Relaxed surfaces of WMoSe2S2 (P-3m1)

Miller indices refer to the conventional cell with roughly a = 3.2 Å, c = 24.5 Å. A slab's termination, or an adsorbate's site, needn't be the most stable one. Unless it was free, the lattice is the bulk crystal's, which may come from another functional.

A (0001) slab (2 Mo, 4 S, 4 Se and 2 W atoms), relaxed in r2SCAN+rVV10:
12
Lattice="3.2325 0 0 -1.6162 2.7994 0 0 0 37.2527" pbc="T T F"
S 1.616 0.933 7.37
W 0 1.866 8.912
S 1.616 0.933 10.454
Se 0 1.866 13.636
Mo 1.616 0.933 15.318
Se 0 1.866 17.001
Se 1.616 0.933 20.251
Mo 0 1.866 21.935
Se 1.616 0.933 23.617
S 0 1.866 26.799
W 1.616 0.933 28.341
S 0 1.866 29.883

A (0001) slab (2 Mo, 4 S, 4 Se and 2 W atoms), relaxed in r2SCAN+rVV10:
12
Lattice="3.2325 0 0 -1.6162 2.7994 0 0 0 37.1156" pbc="T T F"
Se 1.616 0.933 7.359
Mo 0 1.866 9.041
Se 1.616 0.933 10.724
S 0 1.866 13.914
W 1.616 0.933 15.456
S 0 1.866 16.998
S 1.616 0.933 20.117
W 0 1.866 21.659
S 1.616 0.933 23.202
Se 0 1.866 26.392
Mo 1.616 0.933 28.075
Se 0 1.866 29.756
